Relaxed structures from a DFT study of these cases:
- (dimethylamino)dimethyl(octyl)silane adsorbed on amorphous SiO2 with 4.1 OH per nm²
- the reaction O-H* + SiMe2(nOct)(NMe2) → O-SiMe2(nOct)* + HNMe2 (SiMe2(nOct)(NMe2) = (dimethylamino)dimethyl(octyl)silane) on amorphous SiO2 with 4.1 OH per nm²

They can include metastable forms and reference structures, such as a clean host or a free molecule. Learned potentials proposed many of the starting structures, and made any amorphous part.

A slab (C10H46O120Si59), relaxed in r2SCAN+rVV10 with the first 68 atoms held:
235
Lattice="16.9037 0 0 -0.0083 17.1644 0 0 0 32.5" pbc="T T F"
H 10.616 1.342 6
H 2.16 9.924 6
H 2.668 0.668 6.221
H 15.612 7.37 6.189
H 7.798 8.538 6.236
H 11.116 9.25 6.221
H 7.156 15.953 6.189
H 16.245 17.12 6.236
O 8.445 7.943 6.618
O 16.893 16.526 6.618
O 2.127 1.013 6.933
O 10.575 9.595 6.933
O 16.772 5.327 7.092
O 8.316 13.909 7.092
H 2.018 3.974 7.212
H 10.465 12.556 7.212
Si 10.798 1.415 7.449
Si 15.903 6.655 7.436
Si 2.342 9.997 7.449
Si 7.447 15.237 7.436
O 12.301 2.023 7.744
Si 9.534 8.569 7.654
O 3.845 10.605 7.744
Si 1.078 17.151 7.654
H 5.013 0.811 7.884
H 13.461 9.393 7.884
Si 1.007 4.649 8.027
Si 9.455 13.231 8.027
O 9.667 2.399 8.086
O 14.518 6.223 8.148
O 2.218 8.501 8.092
O 1.211 10.981 8.086
O 6.062 14.805 8.148
O 10.665 17.083 8.092
O 10.306 7.273 8.21
O 1.85 15.855 8.21
O 16.693 7.598 8.481
O 8.237 16.18 8.481
O 14.925 2.126 8.704
O 6.469 10.708 8.704
O 0.375 0.865 8.784
O 1.732 5.891 8.81
O 8.822 9.447 8.784
O 10.179 14.474 8.81
O 10.386 4.781 8.875
O 1.93 13.363 8.875
Si 13.327 1.973 9.001
O 0.263 3.551 8.951
Si 1.32 7.47 8.968
Si 4.871 10.555 9.001
O 8.71 12.133 8.951
Si 9.767 16.052 8.968
Si 16.445 2.143 9.301
Si 9.608 3.451 9.312
Si 10.825 6.255 9.347
Si 7.989 10.725 9.301
Si 1.152 12.034 9.312
Si 2.369 14.837 9.347
O 13.062 0.506 9.647
O 4.605 9.089 9.647
O 8.096 3.811 9.835
O 16.543 12.393 9.835
O 12.956 3.131 10.101
O 4.5 11.713 10.101
O 10.351 2.717 10.562
O 1.894 11.3 10.562
O 10.039 6.651 10.685
O 1.583 15.233 10.685
Si 5.18 0.863 9.329
Si 13.621 9.449 9.331
O 6.318 1.984 9.456
O 14.757 10.571 9.457
O 12.415 6.214 9.66
Si 14.005 6.525 9.669
O 3.96 14.797 9.661
Si 5.551 15.103 9.671
O 14.193 8.089 9.989
O 5.74 16.668 9.989
O 3.834 1.235 10.156
O 12.274 9.817 10.159
O 1.251 7.869 10.538
O 9.704 16.455 10.536
Si 7.004 2.892 10.569
Si 15.448 11.478 10.568
O 14.898 5.772 10.809
O 6.447 14.353 10.811
O 16.496 1.976 10.902
O 8.034 10.555 10.902
Si 13.202 0.098 11.215
Si 4.745 8.671 11.21
O 5.821 3.752 11.276
O 14.268 12.346 11.271
O 2.116 2.527 11.546
O 6.154 7.956 11.471
O 14.612 16.577 11.501
O 7.911 1.987 11.577
O 16.354 10.571 11.574
O 10.552 11.104 11.559
Si 3.271 1.397 11.668
Si 13.174 3.003 11.704
O 3.527 7.753 11.713
Si 11.714 9.982 11.673
Si 4.719 11.576 11.705
O 11.98 16.338 11.715
O 0.16 4.375 11.765
O 8.604 12.945 11.789
Si 9.468 2.361 11.911
Si 0.569 2.799 11.908
Si 1.008 10.945 11.909
Si 9.003 11.364 11.927
O 14.656 3.508 12.033
Si 15.525 4.867 12.004
Si 1.96 8.101 11.968
O 6.196 12.092 12.031
Si 7.067 13.448 12.013
Si 10.41 16.68 11.967
O 13.118 1.447 12.104
Si 10.058 7.347 12.142
O 4.67 10.019 12.097
Si 1.606 15.928 12.142
O 11.179 8.538 12.223
O 2.725 17.119 12.216
O 8.622 8.02 12.367
O 0.176 16.616 12.377
O 10.195 1.048 12.491
O 1.736 9.633 12.49
O 12.89 10.596 12.645
O 4.442 1.998 12.652
Si 5.19 3.449 12.742
O 12.186 3.775 12.726
Si 13.636 12.047 12.739
O 3.728 12.342 12.73
Si 7.084 7.846 12.786
O 0.919 12.255 12.845
Si 15.547 16.453 12.812
O 9.381 3.67 12.85
O 1.432 7.181 13.182
O 9.873 15.752 13.17
O 4.143 4.54 13.348
O 10.222 6.188 13.27
O 6.793 6.356 13.348
O 12.598 13.144 13.347
O 1.771 14.767 13.266
O 0.381 2.237 13.403
O 8.809 10.78 13.412
O 15.245 14.965 13.366
O 15.426 5.43 13.517
O 6.959 14.015 13.525
O 6.49 3.623 13.716
O 14.943 12.228 13.705
H 15.481 8.011 13.847
O 6.772 9.064 13.828
O 15.272 0.499 13.882
Si 9.69 4.811 13.957
Si 1.236 13.391 13.954
H 15.5 9.75 14.156
Si 12.216 3.677 14.378
Si 6.847 5.089 14.361
Si 3.761 12.253 14.382
Si 15.302 13.685 14.364
H 13.031 1.594 14.469
Si 16.188 1.737 14.47
H 13.191 8.776 14.519
H 4.619 10.187 14.533
Si 7.69 10.277 14.463
C 15.349 8.772 14.618
Si 1.944 7.263 14.737
O 11.925 15.294 14.746
Si 10.376 15.818 14.728
O 15.271 3.013 14.825
Si 4.111 5.237 14.835
O 3.483 6.708 14.757
O 6.778 11.57 14.788
Si 12.57 13.83 14.84
O 12.32 2.121 14.853
O 10.82 4.237 14.939
Si 14.958 4.625 14.876
O 8.369 5.038 14.882
O 3.872 10.7 14.867
O 2.36 12.808 14.936
Si 6.496 13.184 14.871
O 16.824 13.629 14.882
O 13.345 4.656 14.951
O 4.884 13.238 14.958
H 10.857 0.834 15.136
H 2.478 9.437 15.14
C 13.979 8.677 15.274
O 10.256 0.113 15.376
O 5.637 5.33 15.421
H 16.14 8.643 15.361
O 1.86 8.727 15.377
O 14.094 13.92 15.427
O 1.051 6.251 15.648
O 9.502 14.778 15.625
O 0.144 1.22 15.742
H 13.853 7.686 15.724
O 3.132 4.398 15.835
O 8.406 9.708 15.771
O 11.605 12.989 15.845
H 3.197 3.443 15.906
H 1.551 5.475 15.949
H 13.936 10.733 15.928
H 10.015 14.014 15.937
H 16.376 5.837 16.056
H 7.939 14.348 16.067
O 15.546 5.333 16.177
H 11.857 12.126 16.189
O 7.111 13.841 16.188
H 11.627 9.889 16.293
C 13.779 9.732 16.358
H 16.591 0.833 16.491
H 5.795 8.216 16.626
C 12.413 9.653 17.027
H 5.538 9.918 17.046
H 8.398 6.875 17.095
H 14.561 9.616 17.117
H 10.027 11.201 17.064
H 12.226 8.611 17.316
C 6.084 9.012 17.32
Si 7.928 9.281 17.314
H 9.878 7.757 17.46
C 8.814 7.69 17.694
C 9.824 11.246 18.139
H 7.678 11.541 18.111
H 12.528 11.569 18.061
H 5.74 8.714 18.314
C 12.275 10.521 18.278
C 8.39 10.75 18.377
H 9.913 12.302 18.418
H 8.717 7.411 18.745
C 10.882 10.445 18.901
H 10.586 9.392 18.951
H 13.026 10.191 19.003
H 8.227 10.542 19.441
H 10.912 10.797 19.937
